Relaxed structures: Ba3Be on amorphous HfSiO4

The learned potential PET-MAD made the oxide and the electrode by melting and quenching. DFT then relaxed the atoms toward forces of 0.1 eV/Å.

A periodic stack of oxide and electrode (Ba19Be6Hf19O76Si19), relaxed in r2SCAN:
139
Lattice="10.5 0 0 0 10.5 0 0 0 26.1844" pbc="T T T"
O 7.534 7.541 0.498
O 1.029 1.09 0.583
Si 10.111 1.935 0.567
O 6.88 2.828 0.635
O 1.948 9.133 1.023
O 6.012 9.778 0.962
Hf 5.813 1.278 1.38
Hf 10.438 8.532 1.435
Si 7.175 8.776 1.494
O 0.461 6.62 1.631
O 5.82 5.471 1.722
O 3.883 7.276 1.719
O 8.611 9.55 1.705
O 3.756 1.419 1.775
O 9.582 2.084 2.074
O 3.324 4.655 2.235
Hf 2.134 0.16 2.291
Hf 7.106 4.126 2.255
O 8.867 5.025 2.261
Si 4.368 5.919 2.355
Si 10.027 6.001 2.792
O 7.068 0.94 2.925
O 5.504 2.857 2.907
O 0.304 10.049 2.892
O 6.84 8.192 3.006
Hf 3.585 2.955 3.117
O 9.354 7.485 3.21
Hf 9 0.593 3.309
O 3.259 9.576 3.53
O 1.977 1.661 3.786
O 4.515 6.078 3.97
O 0.269 5.515 4.142
Si 8.069 8.059 4.072
O 6.914 4.495 4.253
O 8.5 9.477 4.698
O 9.12 1.766 4.954
Si 3.055 9.113 5.054
O 3.722 2.616 5.221
O 7.755 6.923 5.189
O 1.708 8.281 5.331
Si 2.453 1.565 5.376
Ba 6.458 2.026 5.431
Si 7.183 5.43 5.54
Si 4.359 6.509 5.497
O 4.325 8.174 5.635
Hf 0.961 6.384 5.824
O 2.951 0.07 5.858
O 3.017 5.921 6.172
O 5.714 5.899 6.245
O 1.271 2.033 6.341
Hf 9.895 3.158 6.303
O 8.109 4.45 6.447
O 0.65 4.674 6.803
O 10.169 7.328 6.925
Ba 10.218 9.978 6.882
O 9.372 2.36 7.876
Ba 6.255 8.241 7.938
Ba 2.759 3.982 7.967
Si 9.347 7.26 8.512
Ba 8.094 4.154 9.286
Ba 0.011 6.908 11.46
Ba 4.711 6.797 11.739
Ba 4.554 2.453 11.804
Ba 7.44 9.938 12.233
Be 7.48 6.02 13.027
Be 6.035 4.645 14.049
Ba 8.864 3.057 14.12
Be 5.16 0.518 14.485
Be 5.715 2.541 14.546
Ba 2.07 10.296 14.5
Ba 2.433 4.71 14.993
Ba 9.369 7.547 15.407
Ba 5.53 7.441 15.606
Be 4.178 1.924 15.878
Be 5.356 3.917 15.998
Ba 6.771 1.101 17.152
O 7.691 7.52 17.4
Ba 10.316 0.627 18.416
Ba 8.019 4.774 18.484
Si 7.529 8.138 18.867
Ba 3.186 8.972 18.967
O 7.733 9.759 18.98
Ba 3.712 3.212 19.082
O 6.077 7.659 19.468
O 6.269 2.209 19.719
O 8.695 7.379 19.806
O 0.324 9.085 20.134
O 3.162 6.502 20.294
O 4.95 0.045 20.399
O 5.866 4.542 20.357
Hf 7.071 0.378 20.636
Hf 5.151 6.316 20.627
Si 9.993 7.803 20.675
O 0.49 6.541 20.784
O 8.265 3.863 20.946
Si 6.729 3.144 21.052
O 1.929 4.351 21.165
O 2.535 10.167 21.205
Si 1.941 5.954 21.271
Si 3.888 0.516 21.519
O 0.636 1.706 21.491
O 3.442 2.08 21.481
O 7.054 9.21 21.787
Hf 9.165 2.318 21.879
Hf 0.576 10.217 21.91
O 9.555 8.363 22.188
O 5.058 6.394 22.496
O 6.127 3.288 22.618
Hf 1.965 2.939 22.657
O 2.224 6.437 22.798
Si 8.038 8.659 22.903
O 4.614 0.253 22.978
O 10.442 3.541 23.367
O 1.404 9.063 23.362
O 7.674 7.23 23.537
O 10.433 0.52 23.84
O 8.16 1.878 23.757
O 3.171 3.974 23.781
Hf 4.009 5.693 24.029
O 2.534 1.355 24.077
O 8.157 9.701 24.152
Si 8.924 0.591 24.417
Si 4.06 0.814 24.395
Hf 1.156 7.326 24.411
Hf 6.588 3.114 24.519
Si 9.844 4.314 24.71
O 8.181 4.519 24.762
O 10.405 5.8 24.822
O 5.64 4.84 24.957
Hf 6.958 6.443 25.147
O 5.177 7.361 25.072
O 5.201 1.678 25.182
Hf 1.513 10.125 25.156
O 2.728 6.495 25.388
O 3.646 10.125 25.433
O 10.492 8.667 25.634
O 9.034 0.953 25.984
O 10.24 3.345 25.975
Hf 3.651 8.148 26.144

A periodic stack of oxide and electrode (Ba19Be6Hf19O76Si19), relaxed in r2SCAN:
139
Lattice="10.5 0 0 0 10.5 0 0 0 26.3482" pbc="T T T"
O 3.639 5.321 0.121
O 2.36 10.468 0.188
O 4.973 0.745 0.261
O 8.665 0.918 0.286
O 1.184 4.348 0.309
O 1.644 7.588 0.258
O 3.34 2.682 0.644
Si 2.695 4.221 0.798
O 7.275 8.718 0.838
Hf 5.479 9.338 0.926
Hf 1.059 9.366 1.133
O 9.569 3.07 1.446
Hf 8.43 7.297 1.492
Si 9.401 1.477 1.616
O 9.375 5.47 1.809
Hf 4.841 2.011 1.903
O 0.294 0.708 1.967
O 5.816 3.677 2.043
O 6.856 6.243 2.265
O 2.859 4.418 2.414
O 4.474 8.442 2.364
O 6.123 0.404 2.452
O 9.838 8.521 2.504
O 8.482 1.407 2.98
Si 6.405 4.873 2.991
O 2.262 9.61 3.078
Hf 9.604 4.159 3.275
O 3.621 1.642 3.415
Si 7.256 0.513 3.623
O 0.958 2.936 3.611
Si 1.881 4.326 3.674
O 0.737 5.454 3.712
Si 3.622 8.836 3.66
O 7.671 4.202 3.752
Hf 1.578 0.946 3.864
Si 9.53 9.071 4.037
O 7.962 9.592 4.026
O 5.279 5.153 4.165
O 3.179 7.558 4.573
O 4.455 9.794 4.649
O 0.024 10.239 4.583
O 6.541 1.265 4.865
O 2.784 4.339 5.009
O 9.629 7.806 5.05
Hf 4.484 1.104 5.405
O 9.634 4.405 5.383
Si 4.351 4.646 5.373
O 2.355 1.138 5.643
Hf 10.322 6.148 5.902
O 4.834 3.245 6.038
Si 3.141 7.214 6.169
O 4.19 5.933 6.411
Ba 7.701 3.195 6.487
O 1.608 6.83 6.534
O 3.67 8.426 7.1
O 4.462 0.56 7.327
Ba 0.405 9.492 7.28
Ba 6.412 7.659 7.631
Ba 2.681 2.704 7.834
Si 3.759 9.783 8.283
Ba 9.807 5.984 9.857
Ba 6.32 0.54 10.175
Be 8.394 8.749 10.474
Ba 10.415 1.365 10.598
Be 6.974 7.22 10.622
Ba 3.143 8.937 11.589
Be 10.148 9.023 11.613
Be 5.55 6.723 12.015
Be 7.128 8.33 12.338
Be 8.458 9.973 12.376
Ba 7.183 4.143 12.469
Ba 2.989 4.269 12.493
Ba 9.869 7.182 14.276
Ba 10.354 0.928 14.584
Ba 5.816 0.566 14.745
Ba 5.405 6.872 15.126
Ba 8.098 3.997 17.304
Ba 3.257 3.726 17.442
Ba 2.443 8.982 17.761
Ba 7.883 8.066 19.004
O 0.225 9.168 19.208
O 0.075 1.401 19.252
O 9.836 3.956 19.712
Ba 6.117 1.074 19.753
O 4.367 3.158 19.9
O 7.647 5.429 19.911
O 9.924 6.605 19.947
Si 10.114 10.486 19.946
O 8.492 0.006 20.13
Si 0.187 2.675 20.274
O 1.785 3.06 20.267
Hf 5.776 4.684 20.394
Si 9.162 5.28 20.458
Si 3.225 2.663 20.935
O 4.354 6.004 20.895
Hf 0.281 8.052 21.105
O 3.345 1.055 21.198
O 2.389 8.605 21.303
O 0.198 10.256 21.484
O 10.074 2.191 21.668
O 7.143 8.245 21.814
O 1.198 6.241 22.002
O 6.582 4.053 22.055
O 9.331 5.162 22.084
O 6.792 0.565 22.178
Hf 3.168 6.87 22.173
Hf 8.614 9.699 22.173
O 3.553 3.497 22.263
Hf 3.167 10.045 22.499
O 4.572 8.399 22.735
O 0.972 3.79 22.917
Si 0.275 5.204 22.88
O 9.898 8.239 23.049
Si 6.171 8.101 23.095
Hf 0.494 1.916 23.428
Si 6.283 0.431 23.684
O 1.989 0.513 23.763
O 4.642 0.54 23.847
Si 3.518 3.925 23.826
O 3.273 5.56 23.809
O 6.22 6.635 23.773
O 9.393 0.487 23.851
Hf 6.617 4.69 23.921
O 2.147 7.929 24
O 6.69 9.355 24.075
O 0.099 5.697 24.411
O 4.993 3.715 24.47
O 2.527 2.875 24.574
O 7.115 1.461 24.657
Hf 0.163 7.814 24.852
O 9.806 2.601 24.975
Si 8.703 1.351 25.067
O 7.982 4.426 25.26
Hf 3.345 1.2 25.435
Hf 3.217 7.019 25.531
O 4.589 8.318 25.845
O 10.303 9.35 26.01
O 9.268 6.816 26.104
Hf 9.737 4.697 26.22

A periodic stack of oxide and electrode (Ba19Be6Hf19O76Si19), relaxed in r2SCAN:
139
Lattice="10.5 0 0 0 10.5 0 0 0 25.9644" pbc="T T T"
O 3.542 5.853 0.204
O 5.328 10.097 0.248
Hf 0.817 2.972 0.435
Hf 10.082 6.372 0.49
O 9.431 2.502 0.705
O 1.069 7.703 0.741
Si 1.945 9.04 0.85
O 7.849 9.857 0.801
O 5.693 7.55 1.274
Si 5.003 9.035 1.424
O 3.42 8.648 1.536
O 8.742 7.266 1.571
O 1.22 10.126 1.837
O 7.272 3.123 1.919
Hf 4.37 6.18 1.855
O 1.983 2.678 2.012
O 0.115 4.986 2.002
O 4.468 3.918 2.21
Hf 7.879 8.757 2.494
Si 6.026 3.724 2.749
O 4.248 1.389 2.756
Si 3.361 2.716 2.761
O 5.769 9.475 2.774
O 6.278 5.345 3.01
Si 0.349 10.334 3.187
O 10.183 1.295 3.301
O 9.652 9.241 3.321
O 3.195 6.517 3.417
Hf 8.396 2.07 3.574
Si 10.389 5.154 3.577
O 7.469 0.387 3.747
O 8.795 5.111 3.895
Hf 5.424 0.57 4.146
O 6.114 2.79 4.063
Si 7.356 5.845 4.243
O 0.615 6.53 4.159
O 7.53 7.441 4.175
O 3.115 3.193 4.297
O 0.56 3.96 4.478
O 1.282 10.09 4.509
O 3.993 9.78 4.65
Si 2.194 6.644 4.662
Si 1.989 3.82 5.271
O 8.312 2.534 5.445
Si 2.593 9.62 5.374
O 6.78 5.153 5.567
O 2.267 7.987 5.576
O 2.432 5.366 5.664
Ba 9.615 8.27 5.791
O 5.414 1.267 6.12
Hf 6.413 3.268 6.287
O 1.883 2.909 6.581
O 2.605 10.427 6.769
O 4.62 3.598 7.04
Hf 3.623 1.813 7.202
Ba 9.912 2.274 7.389
Ba 3.458 5.384 8.438
Ba 6.188 10.02 8.704
Ba 1.954 9.522 9.233
Ba 8.613 5.859 9.491
Be 3.64 1.437 9.69
Ba 5.964 2.998 10.826
Ba 1.395 2.961 11.545
Ba 5.385 7.337 12.418
Ba 1.216 6.838 13.054
Be 3.687 4.582 13.299
Ba 8.974 0.553 13.403
Ba 3.774 0.584 13.668
Be 2.475 3.637 14.76
Be 1.075 2.05 15.046
Be 3.277 5.525 15.156
Be 3.855 7.52 15.221
Ba 6.159 4.049 15.252
Ba 1.238 9.238 16.541
Ba 6.791 8.527 16.621
Ba 10.411 5.08 16.838
Ba 2.63 2.561 17.935
Ba 3.809 6.166 18.477
O 1.387 4.699 19.014
O 0.111 8.814 19.141
Si 0.641 7.192 19.156
Ba 7.016 2.326 19.31
O 9.688 6.361 19.365
O 7.041 7.767 19.489
O 5.69 10.154 19.589
O 8.359 10.087 19.72
O 2.93 0.32 19.972
O 6.087 4.964 20.15
Si 7.007 9.236 20.144
Hf 7.901 5.884 20.16
Si 9.874 9.689 20.293
O 0.294 0.52 20.423
O 3.95 8.365 20.365
Si 4.255 9.945 20.438
O 1.825 2.645 20.464
O 1.361 6.959 20.748
Si 1.742 1.103 20.836
O 8.439 3.895 20.926
Hf 1.25 4.638 20.958
O 3.195 5.238 21.123
Hf 4.959 4.3 21.64
O 9.769 8.848 21.654
O 6.828 9.328 21.743
O 5.687 2.445 21.786
O 4.5 10.485 21.948
O 8.014 1.413 21.991
O 7.744 6.641 22.01
Hf 3.349 7.247 21.986
Si 8.671 2.877 22.172
O 10.206 5.632 22.188
O 10.27 2.625 22.269
O 5.103 6.289 22.408
O 1.905 1.073 22.506
O 2.007 8.883 22.527
Hf 0.378 7.51 22.651
Hf 6.289 0.789 22.818
O 1.84 3.749 22.999
Hf 6.346 7.722 23.102
Si 1.06 2.361 23.219
O 2.099 6.48 23.412
O 4.332 8.385 23.539
O 8.15 3.582 23.576
O 4.391 4.025 23.7
Hf 8.583 5.673 23.707
Hf 3.201 10.019 23.68
O 4.554 1.295 24.13
O 6.755 9.453 24.196
O 9.871 7.076 24.414
Hf 2.665 4.969 24.593
O 0.736 1.907 24.697
Si 4.477 2.797 24.823
O 7.235 1.226 24.874
O 2.294 9.742 25.404
O 3.028 3.061 25.53
O 0.883 4.764 25.526
Si 6.864 10.281 25.581
Hf 7.788 3.131 25.747
O 5.75 3.185 25.732
O 8.53 5.047 25.661

A periodic stack of oxide and electrode (Ba19Be6Hf19O76Si19), relaxed in r2SCAN:
139
Lattice="10.5 0 0 0 10.5 0 0 0 26.7636" pbc="T T T"
O 8.745 2.152 0.109
Si 10.307 1.828 0.319
O 3.516 3.249 0.273
O 0.019 0.228 0.521
O 9.235 6.782 0.678
O 2.917 10.496 0.779
O 6.16 2.514 0.988
Hf 4.353 1.625 1.118
Si 7.71 2.813 1.18
Hf 0.714 6.48 1.182
O 6.462 7.666 1.173
O 8.078 4.349 1.323
O 0.374 2.589 1.649
Hf 2.222 3.958 1.774
O 8.924 9.143 1.764
Si 10.343 9.848 1.88
O 2.635 6.174 2.016
O 1.163 8.81 1.967
O 3.976 8.59 2.111
Si 2.691 9.517 2.08
O 5.666 0.306 2.328
Hf 8.214 6.053 2.314
O 8.087 1.898 2.588
O 3.145 2.165 2.673
O 10.043 6.023 3.104
Hf 5.718 8.586 3.075
O 10.439 0.262 3.191
Si 6.752 1.119 3.265
O 3.624 4.453 3.447
Si 3.429 6.068 3.426
O 1.135 3.836 3.645
O 2.609 10.164 3.608
Hf 10.276 2.282 3.672
O 4.843 6.813 3.701
O 7.342 4.913 3.789
O 7.613 7.596 3.755
O 7.28 10.253 4.035
O 6.2 2.158 4.331
O 2.31 6.433 4.586
Hf 2.84 2.986 4.774
O 4.863 9.305 4.785
O 10.112 8.219 4.943
O 1.141 1.602 4.989
O 9.411 3.729 4.979
Hf 0.581 5.426 4.968
Si 3.56 10.233 4.982
Si 8.59 7.682 5.078
Si 8.026 4.615 5.17
Hf 0.643 9.998 5.213
O 9.255 0.607 5.434
O 3.922 1.249 5.411
Si 7.822 10.368 5.595
O 8.697 6.12 5.705
O 2.516 9.529 6.025
O 4.214 3.724 6.116
O 1.569 4.066 6.082
O 7.851 8.777 6.079
Hf 5.696 2.45 6.274
Ba 4.283 7.181 6.338
O 7.153 3.961 6.368
O 6.865 0.676 6.588
Ba 10.249 2.227 7.341
Ba 2.744 4.543 8.455
Ba 7.682 5.341 8.722
Ba 6.91 9.837 8.94
Ba 2.14 9.488 8.978
Be 4.936 7.123 9.546
Be 3.363 7.019 10.935
Be 4.79 8.523 11.231
Ba 4.56 1.957 11.26
Ba 9.176 2.27 11.68
Be 6.364 9.708 12.13
Be 2.753 8.58 12.197
Ba 9.647 8.698 12.269
Ba 1.308 5.281 12.584
Ba 6.281 6.042 12.624
Be 4.418 9.663 12.932
Ba 2.04 0.822 14.595
Ba 6.653 0.625 14.874
Ba 3.667 7.599 15.186
Ba 9.509 3.902 16.076
Ba 9.965 8.511 17.16
Ba 2.514 4.6 19.361
Ba 3.495 9.752 19.412
O 10.092 8.407 19.822
Si 1.044 7.517 20.172
O 7.971 9.843 20.448
O 6.239 1.307 20.476
O 4.182 2.992 20.573
Si 9.377 9.241 21.043
O 0.521 6.181 21.052
Si 5.59 2.605 21.233
Si 6.796 0.029 21.32
O 2.627 0.704 21.253
O 1.754 8.547 21.302
O 5.497 9.514 21.391
O 10.252 0.018 21.516
Ba 9.567 2.508 21.45
O 6.806 3.651 21.503
O 1.509 3.552 21.56
O 3.137 5.539 21.79
Hf 2.977 2.316 22.313
O 9.199 8.252 22.273
Hf 1.528 10.122 22.555
Hf 1.185 5.319 22.696
O 7.282 0.483 22.788
O 5.07 2.337 22.8
O 4.146 7.732 22.797
Si 5.409 8.715 22.832
O 6.726 7.878 22.997
Si 3.824 6.185 23.07
O 0.93 1.557 23.274
O 8.084 5.346 23.422
Hf 6.584 4.138 23.463
O 0.022 3.951 23.749
O 4.949 5.257 23.793
Hf 8.421 7.227 23.766
O 0.129 6.743 23.922
O 5.106 9.828 23.964
O 2.52 3.372 24.244
O 2.602 6.097 24.156
Si 0.961 2.785 24.332
O 1.57 9.119 24.383
Hf 6.411 0.848 24.67
O 7.015 2.733 24.705
Si 0.595 7.914 24.968
O 9.524 8.474 25.206
Hf 3.502 9.893 25.37
O 7.038 7.27 25.582
Hf 3.298 4.803 25.735
O 0.677 2.263 25.818
O 4.682 0.932 25.877
O 7.398 10.205 25.906
O 4.547 8.32 26.006
O 1.295 7.586 26.345
O 4.866 5.807 26.541
Si 5.628 7.218 26.483
O 1.612 5.041 26.73
Hf 8.197 8.594 26.734

A periodic stack of oxide and electrode (Ba19Be6Hf19O76Si19), relaxed in r2SCAN:
139
Lattice="10.5 0 0 0 10.5 0 0 0 26.1779" pbc="T T T"
O 6.984 4.666 0.035
O 1.534 9.508 0.024
O 10.395 2.557 0.106
O 4.474 7.957 0.255
Si 5.96 3.698 0.749
O 4.499 4.453 1.001
O 9.638 10.236 1.126
O 9.503 5.447 1.285
O 7.76 7.289 1.418
O 3.068 6.24 1.72
Si 1.775 9.472 1.662
O 6.021 9.592 1.723
Hf 10.235 1.617 1.79
Si 4.719 8.645 1.758
Hf 7.949 9.203 1.842
Hf 0.896 5.878 1.901
O 3.348 9.459 1.977
O 6.437 3.368 2.248
O 1.012 8.144 2.219
O 1.351 0.425 2.349
O 2.051 3.995 2.254
Si 3.449 4.755 2.258
O 8.362 1.637 2.418
O 4.891 7.633 2.995
Hf 8.601 6.15 3.052
Si 7.613 2.82 3.222
O 8.841 8.398 3.538
O 0.303 2.399 3.61
O 8.612 4.058 3.654
O 4.195 4.723 3.743
O 3.789 1.146 4.143
O 1.552 6.104 4.056
Hf 0.304 7.678 4.178
Hf 1.839 1.223 4.299
Hf 0.319 4.417 4.356
O 1.594 9.529 4.533
O 6.941 2.318 4.584
O 6.765 6.321 4.681
Hf 4.903 6.718 4.698
O 9.571 6.109 4.986
O 2.228 3.376 5.082
Hf 5.346 1.293 5.285
Si 3.665 4.1 5.276
O 4.77 3.117 5.92
Ba 7.796 8.555 5.966
O 3.834 5.509 6.068
O 4.88 8.138 6.141
Si 1.297 9.603 6.146
O 1.208 0.739 6.244
Ba 7.697 4.354 6.304
O 0.048 8.572 6.29
O 4.666 0.219 6.861
O 2.535 9.04 7.048
Si 4.168 9.209 7.177
Ba 0.484 2.192 8.331
Ba 4.582 6.235 8.607
O 4.578 8.842 8.689
Ba 10.434 7.181 8.775
Ba 6.391 0.374 9.202
Ba 2.929 9.488 10.853
Ba 8.043 4.488 11.147
Ba 2.117 5.185 12.472
Ba 9.987 10.469 12.536
Ba 6.15 7.776 13.076
Be 10.012 7.064 13.279
Ba 5.573 1.396 13.697
Be 1.389 8.205 13.762
Be 3.212 9.174 14.137
Ba 9.14 3.951 14.965
Be 0.634 6.798 15.091
Be 2.361 8.019 15.75
Be 4.407 8.987 15.864
Ba 4.881 5.821 16.446
Ba 8.782 8.598 16.419
Ba 2.51 0.896 16.511
Ba 1.22 5.18 17.73
O 10.104 9.318 18.784
O 8.314 7.242 18.92
Ba 6.834 2.181 19.006
O 5.302 6.325 18.97
O 2.344 0.705 19.484
Hf 0.31 0.518 19.632
Ba 3.946 8.381 19.638
Si 9.512 8.046 19.65
O 8.323 4.329 19.778
O 4.192 2.615 19.855
Hf 4.204 4.624 19.907
Hf 6.931 5.853 20.034
O 0.26 7.048 19.982
O 9.726 2.115 20.053
O 2.554 5.972 20.249
Si 3.388 1.392 20.545
O 0.389 4.482 20.511
Si 9.505 3.628 20.62
Si 1.069 5.948 20.893
O 4.504 0.273 20.953
O 8.97 8.833 20.968
O 6.289 8.863 21.127
O 5.276 5.78 21.501
O 0.707 10.331 21.451
O 7.758 6.679 21.748
Si 7.673 8.265 21.744
O 7.138 1.542 21.798
O 2.615 1.864 21.891
O 8.956 3.479 22.165
O 3.687 4.097 22.296
Hf 5.906 0.042 22.354
O 0.968 6.206 22.448
Si 7.558 2.786 22.794
Si 5.072 4.874 22.845
O 6.362 3.872 22.902
Si 2.682 3.015 23.038
Si 0.959 10.103 23.015
O 7.701 9.169 23.157
O 1.174 3.432 23.342
O 2.546 10.046 23.383
O 0.341 8.694 23.628
O 5.269 1.298 23.695
O 0.101 0.601 24.043
O 5.422 9.221 24.132
O 8.184 2.365 24.21
O 4.679 5.445 24.29
Hf 0.725 6.654 24.348
Hf 10.045 3.1 24.438
O 3.344 2.732 24.497
O 9.675 5.095 24.62
O 2.668 7.453 24.554
Si 6.931 8.705 24.577
O 7.058 7.149 24.785
Si 4.524 1.751 25.047
Hf 3.449 9.322 24.97
Hf 9.979 9.588 25.375
O 9.871 7.581 25.603
O 7.846 9.509 25.678
O 3.872 0.527 25.84
O 1.635 5.577 25.841
Hf 3.57 6.153 25.813
Hf 8.344 6.06 25.907
O 5.599 2.438 26.025

A periodic stack of oxide and electrode (Ba19Be6Hf19O76Si19), relaxed in r2SCAN:
139
Lattice="10.5 0 0 0 10.5 0 0 0 26.3095" pbc="T T T"
O 5.152 3.407 0.079
O 7.174 4.982 0.11
Si 6.322 6.374 0.103
O 3.042 7.932 0.058
Si 2.824 9.557 0.122
Si 6.766 3.419 0.246
Si 3.567 3.7 0.19
O 3.071 5.247 0.386
O 7.265 7.591 0.456
Si 10.235 10.082 0.63
O 0.003 5.809 0.871
O 1.414 10.091 0.877
O 6.657 10.409 0.869
Si 3.518 6.685 1.049
O 3.97 10.215 1.036
O 5.115 6.449 1.198
O 9.542 8.82 1.268
O 9.948 0.908 1.539
O 3.11 2.9 1.564
O 7.353 2.865 1.625
Si 5.358 10.341 1.923
O 0.364 3.119 2.144
Hf 7.719 8.599 2.115
O 2.833 6.988 2.454
Hf 8.935 2.387 2.65
Hf 1.261 1.139 2.664
Hf 0.217 5.045 2.689
O 5.734 8.997 2.769
O 5.174 1.088 2.903
Si 3.182 3.39 3.126
O 2.177 4.634 3.335
O 8.22 7.134 3.343
O 8.144 10.21 3.363
O 9.102 4.235 3.588
O 1.414 9.98 3.647
O 2.653 2.046 3.892
O 4.586 3.676 3.861
O 10.346 1.566 4.144
O 7.74 2.009 4.322
O 0.637 6.336 4.441
Hf 2.832 6.43 4.4
Si 7.669 0.395 4.707
O 4.784 6.718 4.716
Hf 4.766 1.636 4.846
O 6.876 5.385 4.804
Si 7.671 6.814 4.818
Hf 4.936 8.695 5.312
O 6.212 0.13 5.363
Hf 7.952 3.769 5.404
O 3.692 10.436 5.414
O 6.964 8.092 5.483
Hf 1.75 9.719 5.517
O 2.901 8.059 5.644
Hf 5.094 4.706 5.724
Si 10.027 1.389 5.756
O 8.804 0.282 5.906
O 8.905 6.387 5.851
Si 0.015 6.774 5.913
O 3.104 5.2 5.972
O 0.287 8.361 6.128
O 0.87 0.821 6.441
O 4.246 2.775 6.431
O 9.585 2.831 6.355
Ba 1.824 3.336 7.124
O 0.547 5.888 7.151
Ba 7.664 9.02 7.86
Ba 2.678 7.02 8.231
Ba 9.005 4.995 8.633
Ba 5.66 2.63 8.653
Ba 5.189 6.453 11.732
Ba 2.031 3.759 11.795
Ba 9.396 0.977 12.42
Ba 4.442 0.758 12.603
Ba 9.688 6.351 12.657
Be 3.557 5.419 14.511
Be 1.603 1.949 14.596
Be 0.07 3.383 14.676
Ba 6.537 3.826 14.752
Ba 2.08 8.459 14.833
Be 1.564 4.78 14.93
Be 3.056 3.387 14.983
Ba 6.595 8.457 15.145
Be 1.339 3.183 16.526
Ba 9.513 0.815 16.724
Ba 9.805 5.871 17.067
Ba 3.801 1.233 17.359
Ba 3.631 5.491 17.722
Hf 0.72 2.876 19.022
O 9.568 4.116 19.215
O 10.121 1.19 19.622
O 2.309 1.857 19.869
O 9.181 6.669 19.874
Ba 1.514 9.63 19.986
Ba 6.816 8.399 20.101
O 7.178 4.948 20.309
Si 8.782 5.025 20.261
O 4.143 3.554 20.633
O 7.974 0.307 20.869
Si 9.446 1.05 21.094
Si 3.017 2.537 21.191
O 6.228 2.199 21.386
Si 9.866 6.834 21.392
O 0.927 7.189 21.478
Hf 5.84 4.138 21.562
O 9.256 2.479 21.833
O 9.5 5.265 21.756
Si 6.804 0.823 21.911
O 10.313 0.004 21.997
O 1.93 3.421 22.026
O 5.739 10.103 21.98
O 3.504 1.347 22.217
O 8.969 7.931 22.189
O 4.664 5.482 22.613
O 2.15 9.391 22.575
O 6.616 7.238 22.726
O 7.085 4.142 23.145
Hf 2.062 7.383 23.152
Hf 4.038 10.178 23.157
O 7.586 1.117 23.336
Si 5.232 6.725 23.44
O 4.09 7.919 23.377
Si 7.984 7.733 23.51
Hf 8.519 3.039 23.647
Hf 0.651 10.28 23.824
Hf 1.408 3.503 23.901
O 0.583 1.717 24.009
O 1.571 5.644 24.099
O 7.648 9.083 24.269
O 0.646 8.018 24.382
O 10.014 4.184 24.544
O 8.655 6.633 24.455
O 5.244 0.19 24.65
O 2.604 10.122 24.921
O 5.56 6.468 24.984
Hf 7.063 0.232 25.178
O 2.81 3.128 25.219
Hf 10.381 6.131 25.239
O 7.484 2.425 25.441
O 9.818 10.334 25.412
